Relaxed structures from a DFT study of an O vacancy in amorphous In-Ga-Zn oxide (In:Ga:Zn = 2:1:3)

They can include metastable forms and reference structures, such as a clean host or a free molecule. Learned potentials proposed many of the starting structures, and made any amorphous part.

A periodic cell (Ga12In24O89Zn36, charge +2), relaxed in r2SCAN:
161
Lattice="12.6289 0 0 0 12.6289 0 0 0 12.6289" pbc="T T T"
O 4.708 0.786 0.201
O 10.339 7.769 0.215
O 10.222 4.888 0.399
Zn 4.183 5.465 0.361
O 5.749 4.245 0.496
O 0.314 6.979 0.459
Zn 11.705 11.812 0.515
O 0.506 3.61 0.656
O 8.591 10.515 0.666
O 7.568 7.231 0.8
O 0.519 0.45 0.911
In 6.568 11.424 1.018
Zn 9.026 1.38 1.102
Zn 11.903 8.575 1.135
Zn 9.296 6.407 1.475
In 1.327 5.503 1.612
Zn 1.323 2.158 1.651
In 11.315 3.607 1.728
O 1.705 10.086 1.806
Zn 4.376 1.048 2.041
O 4.895 6.155 2.037
In 5.894 7.97 2.052
Zn 1.632 12.006 2.107
O 8.05 0.059 2.217
O 6.077 2.201 2.19
Ga 6.174 4.121 2.349
O 10.856 11.674 2.275
Ga 9.115 11.15 2.357
O 6.683 9.847 2.519
O 9.95 2.277 2.628
O 2.648 1.2 2.747
O 5.387 12.125 2.69
O 12.247 5.093 2.826
O 7.86 4.695 2.852
O 2.127 7.021 2.956
O 11.952 8.691 3.046
Ga 2.38 8.844 3.005
O 4.195 9.051 2.958
O 12.621 2.371 3.089
O 2.405 4.248 3.125
O 9.858 6.92 3.24
In 11.486 0.691 3.381
Zn 11.854 6.792 3.604
In 3.76 5.857 3.746
Ga 4.935 10.606 3.68
In 6.664 0.841 3.806
O 0.572 12.039 3.765
Zn 8.964 3.399 3.934
O 5.057 4.153 3.889
O 6.667 7.524 3.906
O 8.993 10.262 3.941
Zn 3.609 2.795 4.08
Zn 10.234 8.698 4.23
Zn 0.024 10.21 4.193
Ga 7.41 9.194 4.321
In 0.716 3.919 4.403
In 8.217 6.219 4.398
O 3.411 11.415 4.467
O 1.692 9.177 4.749
In 2.091 0.443 4.793
O 4.813 1.426 4.97
O 7.551 2.497 5.015
O 6.042 10.159 5.139
O 0.119 6.032 5.235
O 10.892 0.337 5.333
O 2.099 2.469 5.414
O 9.523 4.737 5.359
O 8.663 8.135 5.447
O 7.666 12.445 5.413
Zn 6.051 3.735 5.508
O 11.299 9.818 5.545
Zn 9.883 11.298 5.578
O 11.896 3.246 5.729
O 3.277 6.048 5.738
O 6.957 5.397 5.941
In 1.656 7.373 5.87
Zn 11.28 5.053 6.109
In 2.859 10.505 6.221
Ga 7.966 1.321 6.42
Ga 11.271 1.723 6.489
O 1.513 12.089 6.595
In 6.737 11.086 6.904
In 4.624 1.241 7.038
Zn 8.472 4.569 6.989
Zn 6.711 6.883 7.048
O 9.553 1.846 7.141
O 3.139 8.67 7.082
O 8.908 10.673 7.124
O 5.126 3.425 7.201
Zn 8.818 8.694 7.274
Zn 11.773 9.235 7.295
O 4.562 11.537 7.343
Zn 1.59 2.611 7.369
In 3.688 4.953 7.524
O 0.585 7.894 7.618
O 6.701 8.77 7.604
O 6.657 0.942 7.736
O 1.659 4.546 7.755
O 12.448 1.779 7.987
O 8.49 6.387 8.023
Zn 4.753 8.255 7.952
O 11.38 5.245 8.067
O 3.005 1.581 8.279
O 5.173 6.365 8.309
O 10.379 8.32 8.445
In 0.636 12.237 8.517
O 8.028 3.585 8.553
Ga 10.226 6.521 8.731
O 11.779 10.709 8.657
In 0.667 6.087 8.846
Zn 2.027 8.742 8.828
Zn 9.346 11.151 8.928
Zn 9.061 2.062 8.981
O 2.112 10.686 8.979
Ga 3.918 11.032 9.039
Zn 11.922 3.487 9.133
O 7.18 11.168 9.056
In 6.105 3.87 9.194
O 4.092 4.298 9.642
O 2.431 6.983 9.63
O 4.66 9.402 9.606
Zn 6.676 9.423 9.558
O 9.389 0.313 9.777
Zn 7.8 6.53 9.832
In 6.55 0.297 9.89
Zn 3.633 2.312 9.995
Zn 4.15 6.189 10.142
O 4.497 12.343 10.153
O 10.491 2.763 10.286
In 11.536 9.459 10.336
O 12.554 0.297 10.424
O 5.751 2.176 10.399
O 12.399 7.567 10.371
O 0.084 4.756 10.46
O 9.803 5.941 10.454
Ga 10.889 0.968 10.735
O 7.39 8.143 10.702
O 9.618 10.198 10.726
O 7.204 4.959 10.779
In 9.101 4.081 11.345
O 2.34 2.236 11.356
Zn 1.446 3.873 11.546
Zn 1.679 7.135 11.567
Zn 4.488 8.815 11.564
Zn 1.329 0.693 11.736
O 4.927 6.908 11.745
Zn 8.941 11.811 11.699
In 11.473 6.206 11.773
O 2.562 8.796 11.791
Ga 4.171 11.933 11.922
O 7.179 12.614 11.911
O 2.38 11.695 12.109
In 8.658 8.744 12.187
Zn 6.609 5.994 12.301
O 12.366 10.086 12.338
O 10.344 0.429 12.426
O 2.425 5.418 12.388
In 6.227 2.207 12.504
O 8.259 2.606 12.481
O 5.124 10.434 12.466
Ga 1.625 10.089 12.568

A periodic cell (Ga12In24O89Zn36, charge +2), relaxed in HSE06:
161
Lattice="12.6289 0 0 0 12.6289 0 0 0 12.6289" pbc="T T T"
O 4.698 0.805 0.19
O 10.328 7.775 0.199
O 10.224 4.885 0.391
Zn 4.183 5.489 0.375
O 5.743 4.246 0.515
O 0.293 6.956 0.451
Zn 11.707 11.829 0.52
O 0.496 3.601 0.668
O 8.594 10.519 0.675
O 7.562 7.237 0.796
O 0.553 0.43 0.894
In 6.573 11.412 1.025
Zn 9.021 1.386 1.113
Zn 11.903 8.569 1.121
Zn 9.301 6.428 1.464
In 1.309 5.495 1.612
Zn 1.307 2.136 1.655
In 11.311 3.608 1.723
O 1.711 10.087 1.81
Zn 4.376 1.028 2.034
O 4.895 6.16 2.058
In 5.91 7.956 2.076
Zn 1.628 12.002 2.131
O 8.035 0.062 2.223
O 6.063 2.199 2.203
O 10.842 11.715 2.273
Ga 6.16 4.116 2.363
Ga 9.11 11.169 2.363
O 6.692 9.838 2.513
O 9.952 2.296 2.623
O 5.391 12.112 2.689
O 2.654 1.199 2.759
O 12.242 5.079 2.821
O 7.833 4.693 2.881
O 2.135 7.016 2.921
O 4.206 9.051 2.942
O 11.943 8.685 3.036
Ga 2.396 8.834 2.991
O 12.603 2.358 3.081
O 2.38 4.249 3.13
O 9.861 6.913 3.236
In 11.483 0.691 3.405
Zn 11.853 6.782 3.595
In 3.731 5.839 3.737
Ga 4.94 10.596 3.677
In 6.636 0.841 3.816
O 0.57 12.041 3.783
Zn 8.949 3.403 3.941
O 5.03 4.147 3.891
O 6.697 7.53 3.907
O 8.999 10.278 3.941
Zn 3.591 2.785 4.086
Zn 10.236 8.707 4.215
Zn 0.044 10.188 4.194
Ga 7.423 9.2 4.315
In 0.699 3.9 4.386
In 8.232 6.224 4.401
O 3.411 11.404 4.466
O 1.709 9.155 4.735
In 2.099 0.433 4.8
O 4.789 1.408 4.978
O 7.536 2.489 5.016
O 6.046 10.147 5.13
O 0.132 6.03 5.219
O 10.893 0.338 5.344
O 2.072 2.452 5.402
O 9.53 4.746 5.362
O 8.678 8.145 5.434
O 7.59 12.458 5.44
Zn 6.061 3.764 5.496
O 11.321 9.802 5.55
Zn 9.928 11.272 5.602
O 11.893 3.243 5.718
O 3.277 6.056 5.727
O 6.973 5.414 5.937
In 1.659 7.366 5.863
Zn 11.296 5.053 6.107
In 2.872 10.511 6.217
Ga 7.94 1.327 6.43
Ga 11.265 1.731 6.495
O 1.531 12.083 6.605
In 6.731 11.064 6.896
In 4.65 1.26 7.038
Zn 8.477 4.593 6.993
O 9.541 1.841 7.126
Zn 6.71 6.873 7.074
O 3.129 8.691 7.075
O 8.901 10.678 7.125
O 5.138 3.448 7.189
Zn 8.82 8.691 7.262
Zn 11.784 9.21 7.305
O 4.574 11.53 7.343
Zn 1.595 2.61 7.364
In 3.705 4.957 7.511
O 0.601 7.861 7.609
O 6.698 8.777 7.597
O 6.652 0.994 7.774
O 1.691 4.551 7.77
Zn 4.75 8.285 7.933
O 12.445 1.788 7.98
O 8.496 6.399 8.037
O 11.392 5.257 8.067
O 3.04 1.606 8.257
O 5.139 6.395 8.28
O 10.375 8.318 8.433
O 8.03 3.594 8.549
In 0.638 12.208 8.514
Ga 10.239 6.528 8.734
O 11.823 10.676 8.667
Zn 2.023 8.739 8.814
In 0.681 6.079 8.852
Zn 9.298 11.151 8.941
Zn 9.069 2.068 8.966
O 2.124 10.687 8.982
Ga 3.925 11.034 9.035
O 7.162 11.177 9.042
Zn 11.912 3.497 9.143
In 6.122 3.841 9.2
O 4.133 4.309 9.628
O 4.659 9.404 9.608
Zn 6.669 9.42 9.552
O 2.416 6.99 9.655
O 9.384 0.316 9.772
In 6.537 0.292 9.901
Zn 7.835 6.526 9.863
Zn 3.627 2.34 9.984
Zn 4.157 6.202 10.12
O 4.504 12.336 10.151
O 10.482 2.759 10.289
In 11.53 9.463 10.346
O 12.548 0.297 10.396
O 5.764 2.174 10.415
O 9.813 5.92 10.445
O 12.364 7.571 10.36
O 0.086 4.765 10.46
Ga 10.885 0.96 10.72
O 7.421 8.159 10.696
O 9.624 10.203 10.731
O 7.221 4.952 10.789
O 2.312 2.24 11.318
In 9.102 4.07 11.36
Zn 1.437 3.878 11.566
Zn 1.678 7.129 11.584
Zn 4.472 8.82 11.569
Zn 1.339 0.675 11.706
O 4.927 6.905 11.739
Zn 8.939 11.819 11.707
In 11.463 6.21 11.761
O 2.559 8.783 11.841
Ga 4.185 11.939 11.921
O 7.165 12.594 11.911
O 2.397 11.683 12.08
In 8.651 8.757 12.198
Zn 6.6 5.985 12.306
O 12.372 10.092 12.338
O 10.347 0.433 12.413
O 2.42 5.411 12.418
In 6.216 2.219 12.515
O 8.244 2.601 12.482
O 5.131 10.444 12.467
Ga 1.629 10.101 12.574

A periodic cell (Ga12In24O89Zn36, charge +2), relaxed in r2SCAN:
161
Lattice="12.6289 0 0 0 12.6289 0 0 0 12.6289" pbc="T T T"
O 4.747 0.787 0.219
O 10.219 4.92 0.409
Zn 4.198 5.485 0.368
O 5.766 4.259 0.49
O 0.306 6.976 0.483
Zn 11.746 11.848 0.511
O 0.545 3.616 0.647
O 8.623 10.523 0.676
O 7.634 7.192 0.811
O 0.579 0.467 0.905
In 6.599 11.432 1.029
Zn 9.055 1.388 1.097
Zn 11.911 8.611 1.104
Zn 1.371 2.167 1.648
In 1.352 5.519 1.608
Zn 9.05 6.034 1.636
In 11.361 3.603 1.704
O 1.77 10.11 1.806
O 4.939 6.167 2.043
Zn 4.409 1.047 2.056
In 5.925 7.98 2.074
Zn 1.659 12.018 2.119
O 8.08 0.072 2.219
O 6.112 2.216 2.189
Ga 6.186 4.134 2.337
O 10.883 11.709 2.265
Ga 9.151 11.165 2.357
O 6.746 9.838 2.507
O 9.977 2.308 2.622
O 5.421 12.124 2.712
O 2.684 1.209 2.768
O 7.902 4.734 2.812
O 12.273 5.086 2.817
O 2.174 7.036 2.941
O 11.942 8.702 3.019
Ga 2.423 8.858 3.003
O 4.239 9.074 2.992
O 0.031 2.369 3.079
O 2.437 4.255 3.12
O 9.849 6.908 3.184
In 11.508 0.707 3.391
Zn 11.835 6.785 3.561
In 3.788 5.864 3.749
Ga 4.942 10.636 3.727
In 6.707 0.857 3.804
O 0.586 12.038 3.767
Zn 9.024 3.418 3.949
O 5.093 4.168 3.882
O 6.706 7.538 3.926
O 9.037 10.284 3.946
Zn 3.637 2.794 4.078
Zn 10.27 8.709 4.225
Zn 0.048 10.203 4.205
Ga 7.45 9.219 4.311
In 0.747 3.927 4.394
In 8.259 6.26 4.466
O 3.432 11.45 4.518
O 1.718 9.189 4.739
In 2.076 0.451 4.814
O 4.884 1.474 4.975
O 7.598 2.52 4.996
O 6.088 10.178 5.143
O 0.137 6.051 5.201
O 10.916 0.346 5.343
O 2.126 2.473 5.418
O 9.553 4.757 5.36
O 8.723 8.162 5.447
O 7.699 12.462 5.414
Zn 6.07 3.723 5.507
O 11.344 9.807 5.575
Zn 9.935 11.29 5.587
O 11.905 3.253 5.688
O 3.29 6.046 5.736
O 6.981 5.391 5.947
In 1.673 7.383 5.858
Zn 11.324 5.065 6.101
In 2.855 10.522 6.261
Ga 8.004 1.34 6.41
Ga 11.303 1.742 6.488
O 1.481 12.09 6.613
In 6.778 11.102 6.912
In 4.667 1.248 7.037
Zn 8.499 4.552 6.993
O 9.579 1.917 7.116
Zn 6.719 6.868 7.074
O 3.168 8.672 7.073
O 8.947 10.678 7.126
O 5.155 3.442 7.207
Zn 8.836 8.698 7.293
O 4.589 11.557 7.341
Zn 1.624 2.598 7.384
Zn 11.783 9.233 7.358
In 3.706 4.962 7.531
O 0.606 7.887 7.603
O 6.738 8.762 7.613
O 6.702 0.97 7.733
O 1.68 4.538 7.747
O 12.468 1.796 7.983
O 8.51 6.378 8.015
Zn 4.774 8.27 7.968
O 11.412 5.232 8.055
O 3.055 1.591 8.277
O 5.193 6.371 8.314
O 10.384 8.298 8.483
In 0.613 12.181 8.547
O 8.061 3.601 8.577
Ga 10.249 6.494 8.714
In 0.702 6.082 8.844
Zn 2.036 8.735 8.822
O 11.758 10.662 8.765
O 2.153 10.681 8.945
Zn 9.458 11.147 8.916
Zn 9.091 2.07 8.966
Ga 3.958 11.049 9.042
O 7.193 11.18 9.039
Zn 11.957 3.476 9.132
In 6.127 3.881 9.194
O 4.114 4.302 9.648
O 2.482 6.982 9.604
O 4.7 9.422 9.611
Zn 6.73 9.438 9.569
O 9.421 0.331 9.75
Zn 7.841 6.551 9.831
In 6.602 0.309 9.885
Zn 3.674 2.309 9.997
O 4.54 12.365 10.149
Zn 4.176 6.191 10.152
O 10.514 2.773 10.288
O 12.508 7.535 10.348
O 12.586 0.34 10.42
O 5.794 2.185 10.401
O 9.833 5.92 10.439
O 0.112 4.739 10.456
In 11.444 9.346 10.498
Ga 10.908 0.978 10.729
O 7.376 8.133 10.734
O 9.553 10.235 10.698
O 7.225 4.976 10.77
In 9.117 4.082 11.319
O 2.397 2.25 11.376
Zn 1.487 3.882 11.535
Zn 1.677 7.155 11.549
Zn 4.515 8.828 11.558
Zn 1.375 0.705 11.725
Zn 8.96 11.814 11.696
In 11.494 6.214 11.761
O 4.942 6.92 11.757
O 2.596 8.791 11.815
O 7.21 0.012 11.921
Ga 4.221 11.947 11.916
O 2.431 11.707 12.068
In 8.648 8.733 12.226
Zn 6.619 6.018 12.273
O 12.438 10.156 12.35
O 10.366 0.445 12.422
O 2.443 5.442 12.382
O 10.568 8.084 12.378
In 6.257 2.213 12.505
O 8.284 2.647 12.511
O 5.166 10.444 12.465
Ga 1.677 10.115 12.564

A periodic cell (Ga12In24O89Zn36, charge +2), relaxed in HSE06:
161
Lattice="12.6289 0 0 0 12.6289 0 0 0 12.6289" pbc="T T T"
O 4.736 0.805 0.21
O 10.215 4.915 0.405
Zn 4.198 5.514 0.378
O 5.758 4.259 0.506
O 0.282 6.95 0.476
Zn 11.75 11.862 0.517
O 0.534 3.606 0.658
O 8.629 10.521 0.684
O 7.63 7.194 0.806
O 0.613 0.445 0.885
In 6.604 11.417 1.035
Zn 9.05 1.393 1.105
Zn 11.914 8.601 1.094
Zn 1.358 2.145 1.648
In 1.336 5.512 1.607
Zn 9.039 6.035 1.641
In 11.358 3.604 1.699
O 1.779 10.114 1.814
Zn 4.411 1.026 2.051
O 4.936 6.18 2.058
In 5.938 7.972 2.097
Zn 1.653 12.017 2.143
O 8.066 0.073 2.222
O 6.104 2.213 2.199
Ga 6.18 4.128 2.345
O 10.869 11.751 2.265
Ga 9.148 11.182 2.361
O 6.759 9.827 2.497
O 9.979 2.326 2.617
O 5.427 12.112 2.714
O 2.691 1.209 2.782
O 7.887 4.74 2.822
O 12.269 5.072 2.812
O 2.186 7.032 2.903
O 11.934 8.696 3.014
Ga 2.439 8.849 2.991
O 4.25 9.08 2.982
O 0.015 2.354 3.067
O 2.414 4.257 3.126
O 9.851 6.902 3.187
In 11.502 0.71 3.416
Zn 11.834 6.774 3.554
In 3.762 5.847 3.737
Ga 4.939 10.633 3.732
In 6.687 0.86 3.812
O 0.581 12.039 3.785
O 5.072 4.164 3.875
O 6.735 7.546 3.925
O 9.044 10.3 3.945
Zn 9.012 3.428 3.954
Zn 3.621 2.784 4.086
Zn 10.271 8.722 4.212
Zn 0.067 10.18 4.207
Ga 7.461 9.229 4.303
In 0.731 3.907 4.375
In 8.273 6.272 4.472
O 3.429 11.447 4.527
O 1.734 9.166 4.727
In 2.072 0.441 4.826
O 4.873 1.467 4.983
O 7.59 2.517 4.997
O 6.093 10.173 5.133
O 0.149 6.046 5.187
O 10.923 0.348 5.356
O 2.099 2.454 5.408
O 9.557 4.772 5.363
O 8.733 8.174 5.436
O 7.631 12.477 5.437
Zn 6.076 3.748 5.492
O 11.363 9.793 5.581
Zn 9.977 11.271 5.611
O 11.89 3.248 5.66
O 3.294 6.058 5.721
O 6.992 5.408 5.936
In 1.676 7.374 5.852
Zn 11.34 5.062 6.098
In 2.864 10.529 6.264
Ga 7.979 1.347 6.42
Ga 11.297 1.754 6.494
O 1.492 12.082 6.628
In 6.772 11.086 6.904
In 4.691 1.267 7.036
Zn 8.497 4.575 6.993
O 9.569 1.9 7.106
Zn 6.717 6.859 7.095
O 3.158 8.691 7.066
O 8.941 10.686 7.126
O 5.168 3.464 7.195
Zn 8.837 8.7 7.28
O 4.6 11.55 7.342
Zn 1.63 2.604 7.383
Zn 11.793 9.207 7.368
In 3.725 4.968 7.514
O 0.622 7.856 7.596
O 6.737 8.771 7.607
O 6.696 1.011 7.766
O 1.715 4.551 7.761
Zn 4.773 8.3 7.947
O 12.462 1.829 7.976
O 8.509 6.384 8.03
O 11.421 5.245 8.052
O 3.088 1.616 8.255
O 5.158 6.403 8.283
O 10.378 8.291 8.465
O 8.058 3.603 8.564
In 0.621 12.141 8.553
Ga 10.255 6.496 8.713
Zn 2.033 8.73 8.81
O 11.807 10.621 8.777
In 0.713 6.076 8.853
Zn 9.393 11.149 8.933
Zn 9.101 2.078 8.954
O 2.169 10.679 8.95
Ga 3.968 11.049 9.04
O 7.183 11.188 9.028
Zn 11.946 3.488 9.142
In 6.145 3.851 9.198
O 4.158 4.313 9.632
O 2.466 6.989 9.632
O 4.701 9.422 9.614
Zn 6.723 9.434 9.564
O 9.415 0.335 9.749
In 6.591 0.303 9.897
Zn 7.87 6.545 9.86
Zn 3.667 2.339 9.985
Zn 4.181 6.204 10.127
O 4.551 12.354 10.15
O 10.504 2.769 10.294
O 12.483 7.539 10.342
O 12.582 0.342 10.388
O 5.806 2.179 10.415
O 9.843 5.897 10.431
O 0.111 4.75 10.456
In 11.447 9.353 10.506
Ga 10.905 0.97 10.715
O 7.41 8.148 10.73
O 9.567 10.24 10.703
O 7.242 4.965 10.778
O 2.369 2.254 11.336
In 9.119 4.072 11.336
Zn 1.476 3.888 11.555
Zn 1.67 7.151 11.562
Zn 4.496 8.833 11.564
Zn 1.387 0.686 11.694
In 11.481 6.221 11.749
O 4.945 6.918 11.745
Zn 8.96 11.817 11.707
O 2.591 8.776 11.87
Ga 4.233 11.951 11.916
O 7.197 12.617 11.922
O 2.446 11.69 12.033
In 8.649 8.738 12.238
Zn 6.611 6.01 12.274
O 10.37 0.446 12.409
O 2.438 5.437 12.411
O 10.556 8.083 12.374
O 12.442 10.156 12.355
In 6.245 2.223 12.513
O 8.268 2.637 12.507
O 5.169 10.451 12.473
Ga 1.68 10.125 12.574

A periodic cell (Ga12In24O89Zn36, charge +2), relaxed in r2SCAN:
161
Lattice="12.6289 0 0 0 12.6289 0 0 0 12.6289" pbc="T T T"
O 10.315 7.767 0.205
O 4.734 0.728 0.25
O 10.229 4.894 0.432
Zn 4.201 5.508 0.442
O 0.306 6.976 0.494
Zn 11.755 11.832 0.518
O 5.737 4.238 0.58
O 0.523 3.624 0.673
O 8.631 10.513 0.679
O 0.614 0.422 0.887
O 7.551 7.276 0.879
Zn 9.052 1.381 1.138
Zn 11.877 8.567 1.135
In 6.599 11.402 1.062
Zn 9.306 6.443 1.496
Zn 1.346 2.153 1.634
In 11.335 3.606 1.738
In 1.331 5.528 1.65
O 1.778 10.137 1.855
Zn 4.398 1.027 2.081
O 4.911 6.216 2.119
O 8.066 0.054 2.233
O 6.108 2.174 2.213
In 5.894 7.999 2.216
Zn 1.632 12.03 2.17
O 10.879 11.742 2.26
Ga 6.201 4.08 2.405
Ga 9.162 11.163 2.362
O 6.873 9.776 2.559
O 9.944 2.321 2.68
O 2.67 1.215 2.79
O 12.24 5.103 2.847
O 5.426 12.101 2.753
O 7.823 4.776 2.948
O 0.02 2.353 3.088
O 2.403 4.26 3.149
O 2.166 7.048 3.054
O 11.937 8.691 3.052
Ga 2.399 8.878 3.06
O 4.221 9.153 3.104
O 9.789 6.937 3.282
In 11.44 0.732 3.443
Zn 11.797 6.782 3.637
In 6.72 0.874 3.833
In 3.776 5.802 3.798
Ga 4.804 10.757 3.827
O 0.525 12.057 3.775
O 5.067 4.114 3.92
Zn 9.003 3.498 3.996
O 9.086 10.372 4
Zn 3.625 2.755 4.122
Zn 0.015 10.222 4.217
O 6.379 7.673 4.299
Zn 10.272 8.735 4.25
Ga 7.493 9.342 4.327
In 0.711 3.924 4.418
In 8.129 6.299 4.508
O 3.34 11.505 4.639
In 1.979 0.499 4.833
O 1.665 9.22 4.78
O 4.89 1.442 5.003
O 7.592 2.539 5.042
O 0.137 6.044 5.243
O 6.039 10.237 5.189
O 10.905 0.361 5.405
O 9.509 4.838 5.422
O 8.685 8.22 5.385
O 7.714 12.48 5.421
O 2.1 2.503 5.451
Zn 6.042 3.716 5.575
O 11.352 9.795 5.614
O 11.825 3.262 5.664
Zn 9.99 11.288 5.7
O 3.378 6.013 5.809
In 1.74 7.348 5.805
Zn 5.269 8.486 5.929
O 6.919 5.4 6.022
Zn 11.294 5.078 6.145
Ga 8.022 1.36 6.432
In 2.7 10.542 6.38
Ga 11.294 1.766 6.544
O 1.335 12.156 6.573
O 3.536 8.649 6.749
Zn 8.471 4.583 7.048
In 6.793 11.239 6.977
In 4.643 1.215 7.071
O 9.576 1.916 7.184
O 8.901 10.67 7.177
O 5.102 3.35 7.252
Zn 6.6 6.739 7.345
Zn 8.813 8.654 7.269
Zn 11.959 9.184 7.341
O 4.638 11.603 7.347
Zn 1.623 2.618 7.436
O 6.693 8.68 7.426
In 3.701 4.908 7.641
O 0.871 7.931 7.611
O 6.738 0.875 7.757
O 1.661 4.559 7.759
O 12.457 1.869 8.027
O 11.437 5.287 8.091
O 8.517 6.418 8.065
O 2.975 1.484 8.311
O 10.455 8.313 8.387
In 0.688 12.229 8.543
O 8.007 3.6 8.604
O 5.391 5.963 8.588
O 2.267 10.605 8.616
Zn 2.788 8.549 8.676
O 11.922 10.658 8.684
Ga 10.255 6.537 8.758
In 0.729 6.156 8.853
Zn 9.032 2.072 9.017
Ga 4.015 11.047 9.03
Zn 9.213 11.045 9.031
O 7.097 11.033 9.125
Zn 11.949 3.536 9.172
In 6.075 3.913 9.266
Zn 6.41 9.191 9.336
O 2.551 6.897 9.668
O 4.492 9.355 9.667
O 9.348 0.295 9.79
O 3.987 4.166 9.757
In 6.617 0.252 9.936
Zn 7.824 6.489 9.914
Zn 3.646 2.212 10.036
O 4.54 12.346 10.183
O 10.502 2.757 10.298
Zn 4.217 6.074 10.255
O 12.561 0.282 10.413
O 5.814 2.147 10.427
O 12.444 7.552 10.395
In 11.615 9.46 10.351
O 0.147 4.779 10.484
O 9.836 5.923 10.469
O 7.411 8.186 10.611
Ga 10.889 0.955 10.711
O 9.689 10.194 10.763
O 7.247 4.938 10.895
O 2.37 2.199 11.432
In 9.128 4.057 11.387
Zn 1.511 3.871 11.564
Zn 1.694 7.12 11.566
Zn 4.514 8.784 11.621
Zn 1.367 0.641 11.708
In 11.496 6.191 11.787
O 4.989 6.884 11.813
Zn 8.989 11.808 11.755
O 2.395 11.592 11.919
Ga 4.194 11.888 11.941
O 2.628 8.686 12.041
O 7.213 12.594 11.959
In 8.626 8.749 12.159
O 10.388 0.449 12.429
Zn 6.647 5.971 12.413
O 12.406 10.075 12.379
In 6.234 2.195 12.527
O 2.448 5.422 12.451
O 8.265 2.609 12.551
Ga 1.664 10.059 12.617
O 5.137 10.408 12.555

A periodic cell (Ga12In24O89Zn36, charge +2), relaxed in HSE06:
161
Lattice="12.6289 0 0 0 12.6289 0 0 0 12.6289" pbc="T T T"
O 4.72 0.763 0.234
O 10.306 7.77 0.194
O 10.232 4.889 0.426
Zn 4.201 5.531 0.458
O 0.289 6.956 0.485
Zn 11.749 11.846 0.525
O 5.732 4.244 0.591
O 0.515 3.615 0.685
O 8.629 10.512 0.688
O 0.629 0.408 0.877
O 7.545 7.279 0.881
Zn 9.045 1.387 1.145
Zn 11.88 8.558 1.126
In 6.601 11.388 1.067
Zn 9.307 6.458 1.491
Zn 1.333 2.133 1.641
In 1.316 5.519 1.649
In 11.334 3.607 1.734
O 1.784 10.132 1.86
Zn 4.401 1.016 2.073
O 4.915 6.216 2.144
O 8.048 0.057 2.231
O 6.098 2.18 2.222
Zn 1.625 12.024 2.183
In 5.911 7.984 2.25
O 10.858 11.783 2.259
Ga 6.184 4.086 2.416
Ga 9.153 11.183 2.366
O 6.874 9.769 2.56
O 9.947 2.337 2.67
O 5.427 12.091 2.75
O 2.673 1.202 2.797
O 12.236 5.09 2.841
O 7.796 4.783 2.97
O 2.177 7.042 3.011
O 11.932 8.685 3.047
O 0.003 2.343 3.081
Ga 2.416 8.865 3.052
O 4.232 9.152 3.1
O 2.38 4.259 3.151
O 9.792 6.933 3.283
In 11.44 0.733 3.459
Zn 11.798 6.773 3.629
In 6.699 0.88 3.834
In 3.744 5.785 3.791
Ga 4.809 10.752 3.827
O 0.522 12.053 3.789
O 5.039 4.109 3.921
Zn 8.986 3.507 3.993
O 9.088 10.382 3.994
Zn 3.613 2.741 4.135
Zn 10.274 8.748 4.236
Zn 0.037 10.197 4.226
O 6.402 7.685 4.309
Ga 7.499 9.35 4.33
In 0.699 3.906 4.4
In 8.145 6.307 4.514
O 3.34 11.488 4.644
In 1.984 0.477 4.839
O 1.685 9.191 4.774
O 4.876 1.418 5.004
O 7.577 2.541 5.037
O 0.151 6.041 5.226
O 6.049 10.245 5.192
O 10.915 0.367 5.412
O 2.076 2.478 5.436
O 9.518 4.844 5.42
O 8.696 8.229 5.372
O 7.686 12.5 5.418
Zn 6.048 3.747 5.564
O 11.364 9.79 5.619
O 11.83 3.263 5.655
Zn 10.014 11.279 5.709
O 3.374 6.021 5.798
In 1.74 7.337 5.813
O 6.934 5.417 6.014
Zn 5.286 8.51 5.951
Zn 11.311 5.078 6.141
Ga 8.007 1.372 6.426
In 2.723 10.541 6.388
Ga 11.291 1.779 6.545
O 1.356 12.142 6.587
O 3.541 8.662 6.758
Zn 8.475 4.592 7.046
In 6.796 11.266 6.974
In 4.662 1.226 7.066
O 9.568 1.919 7.166
O 5.108 3.359 7.235
O 8.892 10.686 7.176
Zn 8.812 8.665 7.253
O 4.651 11.606 7.349
Zn 1.621 2.616 7.428
Zn 6.624 6.723 7.369
O 6.703 8.665 7.432
Zn 11.957 9.159 7.351
In 3.716 4.899 7.627
O 0.877 7.905 7.608
O 6.736 0.877 7.758
O 1.691 4.564 7.774
O 12.449 1.89 8.02
O 11.452 5.3 8.089
O 8.529 6.402 8.081
O 3.007 1.505 8.284
O 10.439 8.308 8.37
In 0.688 12.187 8.541
O 7.983 3.586 8.582
O 5.377 5.955 8.573
O 2.285 10.609 8.617
Zn 2.793 8.55 8.68
O 11.948 10.624 8.703
Ga 10.269 6.54 8.758
In 0.742 6.149 8.863
Zn 9.038 2.078 9.002
Ga 4.033 11.045 9.027
Zn 9.191 11.051 9.039
O 7.086 11.046 9.115
Zn 11.939 3.546 9.18
In 6.081 3.912 9.269
Zn 6.424 9.192 9.339
O 2.538 6.908 9.69
O 4.504 9.36 9.671
O 9.346 0.297 9.782
O 4.014 4.167 9.753
In 6.604 0.25 9.947
Zn 7.866 6.489 9.937
Zn 3.631 2.23 10.021
Zn 4.216 6.079 10.24
O 4.543 12.341 10.183
O 10.489 2.754 10.3
O 12.556 0.28 10.38
O 5.838 2.148 10.43
O 12.408 7.553 10.384
In 11.609 9.46 10.372
O 0.146 4.789 10.486
O 9.85 5.902 10.461
O 7.431 8.189 10.621
Ga 10.884 0.948 10.694
O 9.691 10.191 10.767
O 7.263 4.936 10.901
O 2.337 2.2 11.393
In 9.128 4.048 11.404
Zn 1.501 3.876 11.582
Zn 1.694 7.117 11.585
Zn 4.496 8.795 11.626
Zn 1.363 0.629 11.689
In 11.487 6.193 11.779
O 4.977 6.885 11.81
Zn 8.981 11.811 11.757
O 2.408 11.594 11.925
Ga 4.203 11.905 11.943
O 2.614 8.693 12.046
O 7.197 12.569 11.956
In 8.622 8.757 12.172
O 10.387 0.447 12.41
Zn 6.634 5.976 12.409
O 12.411 10.081 12.382
In 6.222 2.215 12.528
O 8.25 2.602 12.546
O 2.445 5.418 12.479
Ga 1.667 10.073 12.625
O 5.132 10.425 12.562
